Relaxed structures: amorphous Zr75Hf25 oxynitride with 11% N

A learned potential made each cell by melting and quenching, and DFT then relaxed it at 0 K.

A cell of the glass, with its volume free (Hf9N8O60Zr27), relaxed in r2SCAN+rVV10:
104
Lattice="10.9728 0 0 0 10.9728 0 0 0 10.9728" pbc="T T T"
Zr 10.231 9.607 0.002
O 2.579 7.607 0.141
Zr 0.644 6.382 0.177
O 6.401 5.366 0.376
Hf 2.538 3.823 0.537
O 8.429 2.474 0.725
Zr 4.507 1.126 1.078
O 0.346 8.228 1.227
Zr 2.231 9.433 1.25
O 5.543 2.782 1.512
O 0.382 2.968 1.5
O 9.954 5.843 1.527
O 5.35 8.61 1.527
O 6.662 0.365 1.59
N 1.603 5.364 1.616
O 7.721 7.317 1.657
Hf 7.274 9.363 1.882
N 9.28 9.75 1.887
O 0.85 10.872 1.975
O 3.121 2.465 2.176
O 4.099 4.983 2.264
Zr 5.892 6.061 2.257
Zr 7.408 2.573 2.531
N 3.582 10.732 2.525
Hf 0.078 4.424 2.892
Zr 9.827 7.585 2.851
O 2.532 8.315 3.036
O 8.99 3.687 3.233
Zr 2.621 6.172 3.242
N 6.512 4.501 3.367
Hf 10.281 10.865 3.386
Zr 2.115 1.069 3.452
Hf 4.553 3.333 3.525
Zr 4.41 9.223 3.739
O 5.897 1.873 3.831
O 4.742 7.018 3.783
N 8.522 1.095 3.864
O 0.225 1.922 3.885
N 0.47 6.72 3.857
O 6.692 9.378 3.854
O 1.787 4.438 4.073
N 8.407 6.896 4.195
O 10.173 9.081 4.313
O 1.156 10.59 4.524
Zr 8.032 5.01 4.74
O 3.275 2.032 4.812
Zr 1.212 8.541 4.844
Hf 6.822 0.407 4.945
O 10.33 4.467 4.959
Zr 9.664 2.406 5.096
O 4.906 10.695 5.109
O 4.411 4.259 5.404
O 2.649 6.507 5.391
O 3.093 9.091 5.487
Zr 7.422 8.03 5.575
Zr 0.81 5.522 5.871
Zr 4.665 6.27 5.919
O 6.724 6.001 6.013
O 5.428 8.217 6.134
O 9.974 0.912 6.338
O 8.345 3.604 6.315
O 7.596 10.027 6.298
O 6.416 1.535 6.505
Zr 3.309 2.959 6.63
O 0.594 7.688 6.582
O 1.744 4.039 6.872
Zr 4.333 9.871 6.872
O 10.085 5.632 7.426
O 8.428 7.909 7.394
O 3.891 0.847 7.73
O 4.235 6.08 7.864
Zr 10.328 7.507 8.123
O 4.588 3.424 8.151
Zr 8.636 4.336 8.22
Hf 10.185 0.813 8.261
Zr 5.872 1.825 8.322
Hf 7.798 9.65 8.302
O 1.152 1.062 8.355
O 5.78 9.762 8.413
O 3.127 9.137 8.479
O 7.937 0.698 8.672
O 9.858 2.751 8.707
O 9.918 9.707 8.668
O 6.914 3.442 9.04
O 7.48 5.95 9.029
O 1.091 6.751 9.108
Zr 3.062 7.21 9.198
Zr 2.587 0.249 9.383
Zr 5.485 5.078 9.394
O 5.112 7.287 9.873
O 5.731 0.975 10.222
O 9.771 7.546 10.226
O 0.969 4.167 10.309
O 9.338 4.648 10.285
O 3.692 4.979 10.339
Zr 5.418 9.117 10.41
O 1.205 10.054 10.425
O 9.915 0.746 10.499
O 3.033 1.824 10.642
N 7.536 9.547 10.555
Zr 7.707 0.787 10.78
Hf 10.318 2.939 10.775
Zr 8.258 6.197 10.931
O 3.793 10.261 10.924

A cell of the glass, with its volume free (Hf8N6O57Zr25), relaxed in r2SCAN+rVV10:
96
Lattice="10.5465 0 0 0 10.5465 0 0 0 10.5465" pbc="T T T"
Zr 6.079 0.153 0.342
Zr 3.855 3.134 0.259
O 10.009 8.747 0.262
Hf 3.072 10.203 0.338
O 1.104 0.028 0.566
O 4.362 1.206 0.732
Zr 0.854 7.202 0.739
Zr 8.121 7.77 0.65
Zr 0.8 2.078 0.761
N 4.862 9.042 0.783
O 6.252 6.721 0.977
O 9.436 0.794 1.121
O 9.4 6.292 1.074
O 7.293 4.01 1.245
O 2.189 3.37 1.481
O 9.915 3.272 1.68
O 3.331 6.808 1.695
Zr 8.133 2.168 1.939
O 4.467 4.187 1.883
O 1.015 5.63 1.961
O 6.648 0.814 2.295
Zr 10.264 9.939 2.407
O 3.038 9.963 2.405
Zr 6.085 5.271 2.491
O 0.903 8.279 2.496
O 8.561 8.653 2.52
O 1.015 1.193 2.809
Zr 2.737 4.972 2.801
Zr 9.739 5.082 2.835
Hf 4.362 8.376 2.773
O 8.877 0.895 3.586
N 7.736 5.737 3.583
O 4.76 6.409 3.683
O 6.139 8.849 3.693
O 8.844 3.442 4.025
O 6.027 3.864 4.021
O 0.759 4.021 3.965
O 4.6 0.85 4.11
O 9.965 6.836 4.114
Hf 6.785 0.136 4.306
Hf 2.569 0.163 4.271
Hf 10.504 2.119 4.263
Zr 8.037 7.563 4.428
O 3.108 8.557 4.431
O 3.435 4.043 4.504
Zr 1.051 7.894 4.636
O 2.11 6.13 4.653
N 0.521 9.968 4.659
Zr 4.738 2.59 5.015
O 1.974 1.981 5.254
Zr 7.518 4.393 5.298
O 8.192 9.469 5.362
O 6.778 2.049 5.472
Zr 3.958 6.538 5.65
Zr 1.777 4.192 5.886
O 9.915 1.662 6.165
O 5.51 7.825 6.246
N 8.103 6.359 6.255
O 5.929 10.439 6.261
O 3.116 10.495 6.292
O 5.675 5.181 6.442
Zr 9.799 10.134 6.368
O 10.3 4.664 6.591
O 0.129 7.978 6.644
N 3.057 5.255 7.018
O 2.966 7.937 6.995
N 4.367 2.456 7.097
Zr 4.583 9.376 7.345
Zr 6.548 1.376 7.547
Zr 2.645 1.43 7.645
O 1.349 2.969 7.564
Hf 6.638 6.822 7.644
O 7.686 3.144 7.654
Zr 9.861 2.998 7.818
Zr 9.678 6.281 7.783
O 8.379 0.376 7.917
Hf 4.587 4.376 8.007
O 0.298 10.093 8.192
Zr 1.593 8.471 8.289
O 2.973 10.103 8.742
O 5.54 0.137 8.814
O 5.161 7.866 8.76
O 8.218 7.295 8.884
O 9.189 4.607 9.035
O 6.253 5.365 8.989
O 0.594 6.874 9.118
O 5.476 3.001 9.432
O 10.212 1.978 9.519
Zr 9.402 0.024 9.717
Hf 7.378 3.828 9.742
O 2.436 1.997 9.773
O 3.749 5.059 9.83
O 2.484 8.143 10.222
O 7.566 1.817 10.388
Zr 4.442 7.027 10.437
O 7.685 9.581 10.353

A cell of the glass, with its volume free (Hf9N8O58Zr26), relaxed in r2SCAN+rVV10:
101
Lattice="10.8202 0 0 0 10.8202 0 0 0 10.8202" pbc="T T T"
O 2.896 2.575 0.101
O 3.85 4.964 0.1
O 5.938 10.607 0.121
Zr 2.453 6.346 0.581
N 8.507 10.686 0.564
O 4.228 7.505 0.693
O 6.87 8.173 0.665
O 0.124 3.122 0.759
Hf 9.822 1.322 0.928
N 5.432 2.621 0.925
O 9.604 7.43 0.933
O 3.042 0 1.215
O 8.189 2.553 1.196
O 0.438 10.402 1.258
O 1.563 8.058 1.48
Zr 3.808 3.695 1.808
Zr 7.06 9.942 1.816
O 1.99 4.908 1.942
Zr 5.887 6.626 1.863
O 6.918 4.684 2.074
Hf 10.529 8.566 2.224
O 10.192 5.092 2.611
Hf 6.646 2.475 2.678
Zr 0.63 3.593 2.696
Zr 1.835 0.369 2.777
O 10.67 1.497 2.829
O 2.492 2.344 2.788
O 4.437 5.617 2.908
O 5.538 8.537 2.88
O 8.714 9.279 2.869
O 6.476 0.572 3.101
Zr 8.436 5.118 3.384
O 7.41 6.878 3.474
N 4.886 3.097 3.699
O 0.607 9.926 3.928
O 8.035 3.177 4.04
O 10.328 7.447 3.968
O 3.378 10.413 4.074
O 2.546 7.884 4.491
Zr 4.586 8.422 4.649
Zr 8.29 8.386 4.622
O 10.641 3.296 4.695
O 2.182 4.89 4.721
Zr 10.463 0.834 4.847
Zr 3.849 1.622 4.793
Zr 4.335 4.744 4.91
Zr 1.087 6.641 5.001
N 1.688 1.285 5.061
O 8.686 10.528 5.096
O 8.718 5.318 5.43
O 6.513 9.06 5.449
O 4.86 6.646 5.691
Zr 1.912 9.784 5.727
Zr 8.857 3.308 5.974
N 3.588 3.123 6.223
Zr 1.467 3.311 6.176
O 5.17 0.897 6.253
O 5.936 4.395 6.332
O 9.075 7.946 6.442
O 3.821 9.284 6.391
Zr 7.179 10.796 6.419
O 7.384 2.038 6.519
O 10.258 1.935 6.613
O 0.515 5.443 6.644
O 0.061 10.292 6.573
O 1.224 7.944 6.708
Hf 9.119 6.028 7.316
O 2.247 0.251 7.456
Hf 5.67 2.72 7.461
Zr 5.373 6.006 7.713
O 9.34 4.066 7.823
O 8.755 10.81 7.847
Hf 4.136 10.607 7.853
O 3.222 5.544 7.972
Hf 0.398 0.957 8.114
Zr 9.872 8.96 8.077
O 7.376 6.213 8.196
Zr 1.425 6.561 8.25
N 1.312 2.913 8.285
O 6.185 10.396 8.254
O 5.08 7.789 8.485
O 4.254 1.768 8.779
N 10.181 6.97 8.803
O 5.293 4.197 8.864
O 7 2.252 9.229
Zr 3.131 3.759 9.246
O 8.257 8.801 9.306
O 0.461 10.024 9.296
Zr 7.687 0.295 9.59
O 9.984 1.705 9.684
Hf 10.527 3.776 9.678
N 3.659 10.019 9.741
O 2.118 7.672 9.78
O 1.352 5.086 9.892
Zr 5.214 8.657 10.198
O 8.851 4.751 10.329
Zr 8.361 6.959 10.279
Zr 6.953 3.836 10.681
Zr 1.876 9.496 10.714
Hf 4.272 1.08 10.787
O 6.545 5.894 10.762

A cell of the glass, with its volume free (Hf8N6O57Zr25), relaxed in r2SCAN+rVV10:
96
Lattice="10.6882 0 0 0 10.6882 0 0 0 10.6882" pbc="T T T"
O 0.807 6.587 0.126
O 8.691 5.71 0.222
O 3.655 2.367 0.354
Hf 5.009 3.888 0.461
O 1.789 4.308 0.715
N 3.926 9.907 0.73
O 5.693 5.911 0.894
Hf 7.567 10.657 0.928
Hf 8.041 3.733 1.205
O 6.716 8.717 1.26
Zr 2.09 10.508 1.271
O 0.964 1.606 1.431
Hf 2.468 6.146 1.443
Zr 7.69 6.923 1.524
O 9.444 9.882 1.496
O 10.089 4.061 1.771
O 8.326 1.842 2.015
Zr 2.508 2.863 2.063
O 6.052 3.263 2.129
O 3.789 4.592 2.153
Zr 4.974 9.082 2.287
O 6.274 0.168 2.548
O 7.813 5.132 2.617
O 3.605 7.434 2.575
O 3.194 1.049 2.789
O 1.41 9.403 2.812
Zr 10.213 2.014 2.925
O 1.243 6.381 3.005
N 9.045 7.373 3.014
Zr 10.03 9.231 3.347
Zr 5.536 5.134 3.42
Zr 10.027 5.557 3.466
O 6.294 7.037 3.573
Zr 6.392 1.849 3.786
O 1.536 2.873 3.817
Zr 2.275 8.03 4.137
O 4.128 9.472 4.117
N 10.306 0.498 4.232
O 9.835 3.508 4.313
O 6.704 3.861 4.518
Zr 3.301 0.578 4.769
O 8.478 9.347 4.791
O 4.264 4.861 4.903
Zr 7.81 7.415 5.048
O 0.382 7.974 5.035
N 4.967 1.58 5.204
N 9.151 5.792 5.317
N 7.672 1.619 5.371
O 3.365 7.202 5.53
O 1.151 5.177 5.645
Hf 0.992 3.147 5.728
Zr 8.236 3.789 5.836
Zr 9.069 0.31 5.899
O 2.498 9.547 5.894
O 1.877 1.289 6.178
O 6.252 8.142 6.337
Zr 3.175 5.413 6.492
O 10.01 2.562 6.642
Zr 10.541 6.696 6.736
Zr 4.322 8.505 6.804
Zr 6.101 1.342 7.024
O 7.202 5.12 6.952
O 8.776 7.793 6.991
O 2.595 3.556 7.111
O 4.778 10.484 7.268
O 7.562 10.51 7.433
Zr 1.646 10.403 7.522
O 4.33 6.589 7.74
O 10.349 0.302 7.897
O 7.814 2.82 7.855
O 1.652 6.372 7.859
Hf 7.306 8.564 8.123
O 0.318 8.628 8.194
O 9.833 5.348 8.363
O 2.974 9.047 8.443
O 4.774 2.016 8.511
Zr 9.644 2.164 8.678
Zr 7.876 4.896 8.808
Zr 2.937 2.848 9
O 5.387 8.688 8.978
O 2.512 0.792 9.081
O 6.947 6.688 9.093
O 0.788 3.102 9.185
Hf 1.737 7.682 9.352
O 4.044 4.668 9.549
Hf 4.501 10.578 9.476
Zr 5.015 6.679 9.639
Zr 9.995 9.789 9.775
O 8.337 8.832 9.882
O 9.052 0.819 10.13
O 9.114 3.441 10.121
O 6.282 0.398 10.188
O 6.744 3.813 10.266
Zr 0.02 4.714 10.419
O 3.306 7.213 10.589
O 1.109 9.367 10.588

A cell of the glass, with its volume free (Hf9N8O58Zr26), relaxed in r2SCAN+rVV10:
101
Lattice="10.8365 0 0 0 10.8365 0 0 0 10.8365" pbc="T T T"
O 3.215 4.404 0.232
Zr 7.467 3.257 0.312
O 10.591 10.41 0.511
Zr 4.292 2.607 0.553
O 8.499 1.449 0.697
Zr 9.873 5.675 0.703
Zr 1.25 3.238 0.784
Zr 1.28 9.099 0.95
Zr 4.425 10.395 1.145
Zr 6.911 8.23 1.251
Hf 4.059 5.874 1.532
N 8.576 4.246 1.669
O 8.475 6.866 1.705
O 2.612 7.262 1.69
O 5.637 4.005 1.818
O 0.07 7.515 1.811
N 0.421 4.794 2.034
O 8.276 9.553 2.025
O 4.957 1.345 2.103
N 0.241 1.941 2.093
O 2.511 10.41 2.058
Hf 9.598 0.475 2.227
O 5.786 6.691 2.23
O 2.885 2.715 2.276
O 5.477 9.279 2.491
Hf 7.355 5.396 2.916
Hf 9.395 8.192 3.128
Zr 1.437 6.266 3.171
O 3.217 5.174 3.277
Hf 1.839 1.256 3.382
Hf 10.195 3.526 3.374
N 10.732 9.905 3.362
O 8.656 1.907 3.521
Zr 4.691 2.874 3.551
O 7.613 7.301 3.883
O 8.912 5.073 4.145
O 6.304 4.139 4.438
Zr 5.898 8.447 4.384
O 0.562 4.823 4.589
O 10.565 7.363 4.581
O 5.722 1.468 4.744
N 0.567 2.278 4.65
O 2.332 7.563 4.694
N 3.286 2.291 4.875
O 2.294 10.717 4.939
Zr 0.986 9.191 5.033
Hf 7.511 2.303 5.115
O 7.428 9.394 5.222
O 4.622 9.602 5.333
O 5.087 6.864 5.49
Zr 1.958 3.698 5.722
Hf 4.095 0.541 5.866
O 9.203 3.317 5.936
Zr 9.949 5.742 5.874
O 8.331 0.907 6.197
Zr 10.486 1.478 6.283
Zr 5.881 5.186 6.28
O 10.572 10.183 6.331
Zr 3.061 6.946 6.499
O 3.815 4.879 6.65
O 1.22 5.8 6.677
O 7.856 5.547 6.756
O 6.543 3.176 7.066
O 1.609 8.481 7.074
Zr 7.44 10.073 7.067
N 1.204 2.688 7.209
O 9.766 7.436 7.274
O 5.785 0.39 7.359
O 3.214 0.35 7.754
Zr 8.515 3.515 7.947
O 9.96 5.015 7.901
O 6.99 8.175 7.88
O 4.09 8.304 7.869
O 9.73 1.981 8.119
Zr 10.458 9.147 8.178
O 5.746 5.836 8.278
O 3.809 2.866 8.621
O 2.692 6.226 8.64
Zr 8.225 6.583 8.615
Zr 2.598 9.434 8.648
Hf 5.66 1.907 8.677
Zr 0.656 6.172 8.746
N 8.824 10.145 8.7
Zr 1.922 1.737 8.807
O 0.84 10.808 8.757
Zr 4.105 4.913 9.109
O 7.598 2.089 9.295
Zr 5.51 7.849 9.28
O 1.027 8.335 9.637
O 8.277 4.623 9.787
O 9.803 6.964 9.832
Zr 9.588 0.873 9.857
O 0.287 2.294 10.104
O 5.662 3.598 10.087
O 0.6 4.925 10.275
O 7.201 7.201 10.303
O 5.112 0.965 10.383
O 4.599 6.486 10.491
O 3.076 9.497 10.608
O 5.726 9.254 10.744
O 2.604 1.745 10.784

A cell of the glass, with its volume free (Hf9N8O60Zr27), relaxed in r2SCAN+rVV10:
104
Lattice="10.7732 0 0 0 10.7732 0 0 0 10.7732" pbc="T T T"
Zr 6.183 1.894 0.05
O 0.305 4.797 0.067
O 7.938 0.578 0.192
Zr 6.747 9.301 0.17
Zr 9.325 5.989 0.331
Zr 0.847 9.595 0.415
Zr 0.084 2.629 0.49
O 2.948 10.253 0.509
O 4.088 1.773 0.845
O 2.151 7.909 0.909
Zr 3.775 3.792 1.045
O 2.5 5.459 0.988
N 4.942 8.543 0.986
O 4.963 5.636 1.316
O 7.566 5.986 1.404
O 6.073 0.514 1.848
O 9.702 4.047 1.762
O 7.866 8.997 1.792
O 9.758 1.464 1.942
N 6.216 3.375 1.946
O 10.362 9.548 1.935
O 1.498 3.091 1.951
O 10.291 6.682 2.032
Hf 3.679 7.082 2.02
Hf 8.141 0.163 2.3
Hf 0.844 5.112 2.326
Zr 4.069 10.423 2.282
O 1.956 0.296 2.629
Zr 6.549 5.321 2.978
O 3.529 3.741 3.188
O 2.175 6.378 3.354
Zr 9.358 7.926 3.443
Zr 5.801 2.18 3.533
Zr 9.309 2.983 3.475
O 3.675 8.7 3.481
Zr 0.313 10.603 3.611
O 4.022 1.149 3.708
O 4.905 6.315 3.773
N 7.744 1.557 3.894
Zr 2.177 2.184 3.894
O 6.251 9.968 4.038
O 0.231 4.335 4.09
N 7.497 7.182 4.084
O 9.011 9.971 4.111
O 8.05 4.513 4.211
O 0.546 8.664 4.19
N 10.693 1.758 4.413
Hf 5.766 8.182 4.829
Zr 2.235 7.816 4.887
O 5.501 3.637 4.962
Zr 3.678 4.753 5.004
O 9.982 6.53 4.983
O 1.624 0.337 5.318
Hf 7.572 0.088 5.422
N 2.242 3.306 5.694
Hf 8.158 5.912 5.714
O 2.119 6.005 5.801
O 4.078 7.527 5.941
Zr 0.396 5.037 6.07
O 6.09 1.209 6.323
O 4.032 10.135 6.271
O 6.426 6.824 6.438
Zr 0.094 1.459 6.454
O 6.609 9.336 6.473
O 7.469 4.147 6.827
O 1.425 8.388 6.765
O 8.829 0.968 6.888
O 10.437 3.305 7.011
Zr 5.825 3.033 7.148
N 4.275 4.539 7.098
Zr 2.249 10.266 7.1
O 8.959 8.036 7.157
O 9.504 5.506 7.308
Zr 4.514 6.497 7.634
O 10.77 10.445 7.675
O 1.767 1.512 7.847
Zr 2.657 3.392 7.847
Zr 5.252 10.586 7.805
Zr 7.218 7.939 8.091
O 1.504 5.118 8.193
Zr 10.635 8.442 8.16
O 4.337 1.998 8.293
Hf 8.812 3.74 8.262
O 5.213 8.504 8.6
O 6.199 6.057 8.666
O 7.176 2.337 8.807
O 7.393 9.928 8.815
N 3.349 10.306 8.763
Zr 8.979 0.423 9.006
O 1.579 8.388 9.425
O 9.783 2.313 9.485
O 3.552 6.618 9.458
O 10.403 6.917 9.661
Hf 1.583 6.175 9.922
O 9.977 9.61 9.872
O 5.434 0.175 10.045
Hf 2.974 1.139 9.972
O 8.218 4.7 9.954
Zr 3.65 8.696 10.033
O 2.458 3.187 10.052
O 5.271 3.777 10.248
O 7.585 7.549 10.151
Zr 6.336 5.488 10.54
O 0.997 0.857 10.66
